Relaxed crystal structures

KAgO (Cmcm), relaxed in r2SCAN:
{"group": "Cmcm", "cell": {"a": 5.531, "b": 5.723, "c": 7.887}, "sites": [["Ag", "4a", 0, 0, 0], ["O", "4c", 0, 0.0802, 0.25], ["K", "4c", 0, 0.5374, 0.25]]}

KAgO (P42/mmc), relaxed in r2SCAN:
{"group": "P4_2/mmc", "cell": {"a": 4.07, "c": 7.355}, "sites": [["K", "2e", 0, 0, 0.25], ["Ag", "2b", 0.5, 0.5, 0], ["O", "2c", 0, 0.5, 0]]}

K5Ag3O4 (Fmm2), relaxed in r2SCAN:
{"group": "Fmm2", "cell": {"a": 5.393, "b": 15.317, "c": 13.538}, "sites": [["K", "4a", 0, 0, 0], ["K", "8c", 0, 0.1697, 0.4574], ["K", "8c", 0, 0.1788, 0.1443], ["Ag", "4a", 0, 0, 0.6589], ["Ag", "8c", 0, 0.1448, 0.8056], ["O", "8c", 0, 0.1344, 0.6538], ["O", "8c", 0, 0.1585, 0.9525]]}
